Relaxed surfaces of Cd2Sn2SbP3 (C2)

Miller indices refer to the conventional cell with roughly a = 13.4 Å, b = 6.1 Å, c = 6.2 Å, beta = 116.6°. A slab's termination, or an adsorbate's site, needn't be the most stable one. Unless it was free, the lattice is the bulk crystal's, which may come from another functional.

A (100) slab with N added as an adsorbate (8 Cd, 1 N, 12 P, 4 Sb and 8 Sn atoms, net moment 0.6 μB), relaxed in RPBE with the first 22 atoms held:
33
Lattice="6.2491 0 0 0 12.3721 0 0 0 26.5394" pbc="T T F"
Sb 5.572 9.955 5.751
P 3.628 8.241 5.974
Sn 1.671 9.167 7.455
Sn 2.41 2.311 7.746
Cd 5.022 11.961 7.691
Cd 4.422 6.594 7.761
P 0.187 1.451 8.925
P 3.075 4.581 8.856
P 0.235 7.601 9.011
P 3.032 10.8 9.011
Cd 4.893 3.148 10.271
Cd 4.883 9.304 10.331
Sn 1.571 5.979 10.482
Sn 1.537 12.241 10.514
Sb 3.205 1.598 12.02
P 0.081 4.506 12.02
Sb 3.205 7.701 12.02
P 0.081 10.747 12.02
Sn 4.874 12.241 13.525
Sn 4.839 5.979 13.557
Cd 1.528 9.304 13.708
Cd 1.517 3.148 13.768
P 6.194 7.582 15.047
P 6.121 1.465 15.113
P 3.337 4.465 15.137
P 3.406 11.045 15.239
N 3.047 0.012 16.129
Cd 2.042 6.441 16.159
Sn 4.052 1.981 16.621
Sn 4.821 9.106 16.664
Cd 0.893 12.071 16.695
P 2.738 8.187 17.944
Sb 0.835 9.796 18.425

A (100) slab with N added as an adsorbate (8 Cd, 1 N, 12 P, 4 Sb and 8 Sn atoms, net moment 1 μB), relaxed in RPBE with the first 22 atoms held:
33
Lattice="6.2491 0 0 0 12.3721 0 0 0 26.5394" pbc="T T F"
Sb 5.572 9.955 5.751
P 3.628 8.241 5.974
Sn 1.671 9.167 7.455
Sn 2.41 2.311 7.746
Cd 5.022 11.961 7.691
Cd 4.422 6.594 7.761
P 0.187 1.451 8.925
P 3.075 4.581 8.856
P 0.235 7.601 9.011
P 3.032 10.8 9.011
Cd 4.893 3.148 10.271
Cd 4.883 9.304 10.331
Sn 1.571 5.979 10.482
Sn 1.537 12.241 10.514
Sb 3.205 1.598 12.02
P 0.081 4.506 12.02
Sb 3.205 7.701 12.02
P 0.081 10.747 12.02
Sn 4.874 12.241 13.525
Sn 4.839 5.979 13.557
Cd 1.528 9.304 13.708
Cd 1.517 3.148 13.768
P 3.344 10.787 15.038
P 6.228 1.445 15.104
P 3.381 4.5 15.143
P 6.211 7.613 15.06
Cd 2.024 6.461 16.11
Sn 4.084 2.29 16.393
Cd 1.381 11.959 16.373
Sn 4.746 9.184 16.58
N 3.202 7.98 17.421
P 1.989 8.171 18.501
Sb 0.421 10.31 18.482

A (100) slab with N added as an adsorbate (8 Cd, 1 N, 12 P, 4 Sb and 8 Sn atoms, net moment 1 μB), relaxed in RPBE with the first 22 atoms held:
33
Lattice="6.2491 0 0 0 12.3721 0 0 0 26.5394" pbc="T T F"
Sb 5.572 9.955 5.751
P 3.628 8.241 5.974
Sn 1.671 9.167 7.455
Sn 2.41 2.311 7.746
Cd 5.022 11.961 7.691
Cd 4.422 6.594 7.761
P 0.187 1.451 8.925
P 3.075 4.581 8.856
P 0.235 7.601 9.011
P 3.032 10.8 9.011
Cd 4.893 3.148 10.271
Cd 4.883 9.304 10.331
Sn 1.571 5.979 10.482
Sn 1.537 12.241 10.514
Sb 3.205 1.598 12.02
P 0.081 4.506 12.02
Sb 3.205 7.701 12.02
P 0.081 10.747 12.02
Sn 4.874 12.241 13.525
Sn 4.839 5.979 13.557
Cd 1.528 9.304 13.708
Cd 1.517 3.148 13.768
P 6.242 1.445 15.099
P 6.201 7.598 15.059
P 3.4 10.776 15.059
P 3.394 4.479 15.166
Cd 1.718 6.107 16.248
Sn 4.032 2.217 16.312
Cd 1.445 11.986 16.336
Sn 4.695 9.125 16.703
N 1.82 7.036 18.201
P 2.432 8.452 18.418
Sb 0.478 10.39 18.441

A (100) slab with N added as an adsorbate (8 Cd, 1 N, 12 P, 4 Sb and 8 Sn atoms, net moment 1 μB), relaxed in RPBE with the first 22 atoms held:
33
Lattice="6.2491 0 0 0 12.3721 0 0 0 26.5394" pbc="T T F"
Sb 5.572 9.955 5.751
P 3.628 8.241 5.974
Sn 1.671 9.167 7.455
Sn 2.41 2.311 7.746
Cd 5.022 11.961 7.691
Cd 4.422 6.594 7.761
P 0.187 1.451 8.925
P 3.075 4.581 8.856
P 0.235 7.601 9.011
P 3.032 10.8 9.011
Cd 4.893 3.148 10.271
Cd 4.883 9.304 10.331
Sn 1.571 5.979 10.482
Sn 1.537 12.241 10.514
Sb 3.205 1.598 12.02
P 0.081 4.506 12.02
Sb 3.205 7.701 12.02
P 0.081 10.747 12.02
Sn 4.874 12.241 13.525
Sn 4.839 5.979 13.557
Cd 1.528 9.304 13.708
Cd 1.517 3.148 13.768
P 6.042 7.741 14.972
P 3.368 10.813 15.033
P 0.093 1.332 15.081
P 3.667 4.206 15.281
N 2.186 4.661 15.672
Cd 1.646 6.687 16.374
Cd 1.4 11.88 16.369
Sn 4.337 2.009 16.575
Sn 4.652 9.197 16.622
P 2.701 8.236 18.098
Sb 0.771 9.96 18.345

A (100) slab with N added as an adsorbate (8 Cd, 1 N, 12 P, 4 Sb and 8 Sn atoms, net moment 1 μB), relaxed in RPBE with the first 22 atoms held:
33
Lattice="6.2491 0 0 0 12.3721 0 0 0 26.5394" pbc="T T F"
Sb 5.572 9.955 5.751
P 3.628 8.241 5.974
Sn 1.671 9.167 7.455
Sn 2.41 2.311 7.746
Cd 5.022 11.961 7.691
Cd 4.422 6.594 7.761
P 0.187 1.451 8.925
P 3.075 4.581 8.856
P 0.235 7.601 9.011
P 3.032 10.8 9.011
Cd 4.893 3.148 10.271
Cd 4.883 9.304 10.331
Sn 1.571 5.979 10.482
Sn 1.537 12.241 10.514
Sb 3.205 1.598 12.02
P 0.081 4.506 12.02
Sb 3.205 7.701 12.02
P 0.081 10.747 12.02
Sn 4.874 12.241 13.525
Sn 4.839 5.979 13.557
Cd 1.528 9.304 13.708
Cd 1.517 3.148 13.768
P 0.034 7.548 15.038
P 3.393 10.699 15.049
P 6.184 1.5 15.085
P 3.327 4.533 15.117
Cd 2.103 0.437 16.042
Cd 2.103 6.527 16.27
Sn 4.857 9.084 16.548
Sn 4.282 2.537 16.616
N 6.177 10.308 17.554
P 3.094 8.043 18.084
Sb 1.769 10.272 18.144

A (100) slab (8 Cd, 12 P, 4 Sb and 8 Sn atoms), relaxed in RPBE with the first 22 atoms held:
32
Lattice="6.2491 0 0 0 12.3721 0 0 0 26.5394" pbc="T T F"
Sb 5.572 9.955 5.751
P 3.628 8.241 5.974
Sn 1.671 9.167 7.455
Sn 2.41 2.311 7.746
Cd 5.022 11.961 7.691
Cd 4.422 6.594 7.761
P 0.187 1.451 8.925
P 3.075 4.581 8.856
P 0.235 7.601 9.011
P 3.032 10.8 9.011
Cd 4.893 3.148 10.271
Cd 4.883 9.304 10.331
Sn 1.571 5.979 10.482
Sn 1.537 12.241 10.514
Sb 3.205 1.598 12.02
P 0.081 4.506 12.02
Sb 3.205 7.701 12.02
P 0.081 10.747 12.02
Sn 4.874 12.241 13.525
Sn 4.839 5.979 13.557
Cd 1.528 9.304 13.708
Cd 1.517 3.148 13.768
P 6.176 7.603 15.026
P 3.381 10.798 15.026
P 6.222 1.452 15.115
P 3.335 4.582 15.184
Sn 3.996 2.309 16.293
Cd 1.993 6.6 16.274
Cd 1.391 11.959 16.343
Sn 4.742 9.167 16.585
P 2.785 8.242 18.065
Sb 0.842 9.955 18.288

A (100) slab (8 Cd, 12 P, 4 Sb and 8 Sn atoms), relaxed in r2SCAN+rVV10:
32
Lattice="6.0975 0 0 0 12.0578 0 0 0 26.2433" pbc="T T F"
Sb 5.436 9.753 6.989
P 3.538 8.039 7.21
Sn 1.616 8.951 8.646
Sn 2.396 2.185 8.946
Cd 4.881 11.679 8.92
Cd 4.283 6.426 8.978
P 2.987 4.45 10.013
P 0.186 1.427 10.102
P 0.228 7.398 10.164
P 2.95 10.529 10.191
Cd 4.765 3.084 11.401
Cd 4.756 9.054 11.441
Sn 1.529 5.818 11.622
Sn 1.485 11.926 11.674
Sb 3.121 1.573 13.122
P 0.073 4.378 13.122
Sb 3.121 7.511 13.122
P 0.073 10.436 13.122
Sn 4.714 5.818 14.621
Sn 4.758 11.926 14.569
Cd 1.478 3.084 14.842
Cd 1.486 9.054 14.802
P 6.057 1.427 16.141
P 6.015 7.398 16.079
P 3.292 10.529 16.052
P 3.256 4.45 16.231
Sn 3.847 2.185 17.297
Cd 1.959 6.426 17.265
Cd 1.362 11.679 17.324
Sn 4.626 8.951 17.597
P 2.705 8.039 19.033
Sb 0.807 9.753 19.254

A (100) slab with CO added as an adsorbate (1 C, 8 Cd, 1 O, 12 P, 4 Sb and 8 Sn atoms), relaxed in r2SCAN+rVV10 with the first 22 atoms held:
34
Lattice="6.0975 0 0 0 12.0578 0 0 0 26.2433" pbc="T T F"
Sb 5.436 9.753 5.739
P 3.538 8.039 5.96
Sn 1.616 8.951 7.396
Sn 2.396 2.185 7.696
Cd 4.283 6.426 7.728
Cd 4.881 11.679 7.67
P 2.987 4.45 8.763
P 0.186 1.427 8.852
P 0.228 7.398 8.914
P 2.95 10.529 8.941
Cd 4.765 3.084 10.151
Cd 4.756 9.054 10.191
Sn 1.529 5.818 10.372
Sn 1.485 11.926 10.424
Sb 3.121 1.573 11.872
P 0.073 4.378 11.872
Sb 3.121 7.511 11.872
P 0.073 10.436 11.872
Sn 4.758 11.926 13.319
Sn 4.714 5.818 13.371
Cd 1.478 3.084 13.592
Cd 1.486 9.054 13.552
P 6.043 7.373 14.84
P 3.315 10.514 14.805
P 0.016 1.389 14.879
P 3.229 4.438 14.941
Cd 2.02 6.446 16.028
Cd 1.368 11.617 16.08
Sn 4.015 2.268 16.191
Sn 4.655 8.94 16.35
C 5.648 3.685 17.219
O 0.254 4.401 17.739
P 2.74 8.047 17.812
Sb 0.818 9.731 18.04

A (100) slab with CO added as an adsorbate (1 C, 8 Cd, 1 O, 12 P, 4 Sb and 8 Sn atoms), relaxed in r2SCAN+rVV10 with the first 22 atoms held:
34
Lattice="6.0975 0 0 0 12.0578 0 0 0 26.2433" pbc="T T F"
Sb 5.436 9.753 5.739
P 3.538 8.039 5.96
Sn 1.616 8.951 7.396
Sn 2.396 2.185 7.696
Cd 4.283 6.426 7.728
Cd 4.881 11.679 7.67
P 2.987 4.45 8.763
P 0.186 1.427 8.852
P 0.228 7.398 8.914
P 2.95 10.529 8.941
Cd 4.765 3.084 10.151
Cd 4.756 9.054 10.191
Sn 1.529 5.818 10.372
Sn 1.485 11.926 10.424
Sb 3.121 1.573 11.872
P 0.073 4.378 11.872
Sb 3.121 7.511 11.872
P 0.073 10.436 11.872
Sn 4.758 11.926 13.319
Sn 4.714 5.818 13.371
Cd 1.478 3.084 13.592
Cd 1.486 9.054 13.552
P 6.091 7.404 14.782
P 3.232 10.521 14.819
P 6.076 1.382 14.917
P 3.247 4.485 15.017
Sn 3.856 2.202 16.028
Cd 2.095 6.626 16.08
Sn 4.231 8.542 16.111
Cd 1.151 11.38 16.054
Sb 5.876 9.881 18.031
P 0.795 7.52 18.394
C 2.08 8.07 19.31
O 2.984 8.393 19.956
